Relaxed surfaces of FePtPd6 (Fm-3m)

Miller indices refer to the conventional cell with roughly a = 7.8 Å. A slab's termination, or an adsorbate's site, needn't be the most stable one. Unless it was free, the lattice is the bulk crystal's, which may come from another functional.

A (111) slab (3 Fe, 18 Pd and 3 Pt atoms, net moment 18.1 μB), relaxed in r2SCAN with the first 8 atoms held:
24
Lattice="5.5012 0 0 -2.7506 4.7642 0 0 0 25.5093" pbc="T T F"
Pd 0 1.588 11.632
Pt 2.751 1.588 11.632
Pd -1.375 3.97 11.632
Pd 1.375 3.97 11.632
Pd 1.375 0.794 13.878
Pd 4.126 0.794 13.878
Fe 0 3.176 13.878
Pd 2.751 3.176 13.878
Pd 1.361 0.786 7.149
Pd 4.141 0.786 7.149
Pd 2.751 3.193 7.149
Pt 0 3.176 7.175
Fe 0 0 9.263
Pd 2.751 0.004 9.399
Pd 1.378 2.38 9.399
Pd 4.123 2.38 9.399
Pt 0 0 16.14
Pd -1.371 2.385 16.128
Pd 1.371 2.385 16.128
Pd 0 4.759 16.128
Fe 2.751 1.588 18.211
Pd 0 1.582 18.395
Pd -1.38 3.973 18.395
Pd 1.38 3.973 18.395

A (100) slab (3 Fe, 18 Pd and 3 Pt atoms, net moment 17.8 μB), relaxed in r2SCAN with the first 8 atoms held:
24
Lattice="5.5012 0 0 0 5.5012 0 0 0 24.0049" pbc="T T F"
Pd 1.375 1.375 11.03
Pd 4.126 1.375 11.03
Pd 1.375 4.126 11.03
Pd 4.126 4.126 11.03
Pt 0 0 12.975
Pd 2.751 0 12.975
Pd 0 2.751 12.975
Fe 2.751 2.751 12.975
Pd 1.355 1.355 7.195
Pd 4.146 1.355 7.195
Pd 1.355 4.146 7.195
Pd 4.146 4.146 7.195
Fe 0 0 8.965
Pd 2.751 0 9.099
Pd 0 2.751 9.099
Pt 2.751 2.751 9.085
Pd 1.38 1.38 14.932
Pd 4.121 1.38 14.932
Pd 1.38 4.121 14.932
Pd 4.121 4.121 14.932
Fe 0 0 16.665
Pt 2.751 2.751 16.843
Pd 2.751 0 16.892
Pd 0 2.751 16.892

A (331) slab (6 Fe, 36 Pd and 6 Pt atoms, net moment 36.1 μB), relaxed in r2SCAN with the first 20 atoms held:
48
Lattice="5.5012 0 0 2.7506 11.9896 0 0 0 24.989" pbc="T T F"
Pd 1.375 2.84 10.71
Pd 4.126 2.84 10.71
Pd 2.751 8.834 10.71
Fe 5.501 8.834 10.71
Pd 2.751 5.048 11.602
Pt 5.501 5.048 11.602
Pd 4.126 11.043 11.602
Pd 6.877 11.043 11.602
Pd 2.751 1.262 12.494
Fe 5.501 1.262 12.494
Pd 4.126 7.257 12.494
Pd 6.877 7.257 12.494
Pd 1.375 3.471 13.387
Pd 4.126 3.471 13.387
Pt 2.751 9.465 13.387
Pd 5.501 9.465 13.387
Fe 2.751 5.679 14.279
Pd 5.501 5.679 14.279
Pd 4.126 11.674 14.279
Pd 6.877 11.674 14.279
Pd 2.75 0.097 7.188
Fe 5.5 0.136 7.434
Pd 1.385 2.271 8.019
Pd 4.115 2.272 8.019
Pt 2.75 8.228 8.168
Pd 5.501 8.244 8.248
Pd 4.107 10.457 8.823
Pd 6.894 10.456 8.823
Pd 5.501 4.412 8.891
Fe 2.751 4.364 9.064
Pd 4.105 6.523 9.746
Pd 6.897 6.523 9.746
Pt 2.751 0.63 9.816
Pd 5.501 0.653 9.856
Pd 4.123 7.893 15.136
Pd 6.88 7.893 15.137
Pd 5.501 1.901 15.174
Pt 2.751 1.927 15.25
Pd 1.392 4.131 16.061
Pd 4.11 4.131 16.061
Pd 2.751 10.09 16.064
Fe 5.502 10.117 16.16
Pd 1.411 0.21 16.896
Pd 4.092 0.21 16.896
Pd 2.751 6.291 16.898
Pt 5.502 6.294 16.911
Pd 4.164 8.538 17.727
Pd 6.841 8.538 17.727

A (110) slab (4 Fe, 24 Pd and 4 Pt atoms, net moment 24.4 μB), relaxed in r2SCAN with the first 16 atoms held:
32
Lattice="5.5012 0 0 0 7.7799 0 0 0 23.9071" pbc="T T F"
Pd 1.375 1.945 9.891
Pd 4.126 1.945 9.891
Pd 1.375 5.835 9.891
Pd 4.126 5.835 9.891
Fe 0 0 11.266
Pd 2.751 0 11.266
Pt 0 3.89 11.266
Pd 2.751 3.89 11.266
Pd 1.375 1.945 12.641
Pd 4.126 1.945 12.641
Pd 1.375 5.835 12.641
Pd 4.126 5.835 12.641
Pd 0 0 14.017
Pt 2.751 0 14.017
Pd 0 3.89 14.017
Fe 2.751 3.89 14.017
Pd 1.41 2.037 7.219
Pd 4.092 2.037 7.219
Pd 1.41 5.743 7.219
Pd 4.092 5.743 7.219
Pt 2.751 0 8.437
Fe 2.751 3.89 8.412
Pd 0 0 8.517
Pd 0 3.89 8.526
Pd 1.361 1.898 15.471
Pd 4.14 1.898 15.471
Pd 1.361 5.882 15.471
Pd 4.14 5.882 15.471
Fe 0 0 16.507
Pt 0 3.89 16.644
Pd 2.751 3.89 16.575
Pd 2.751 0 16.748
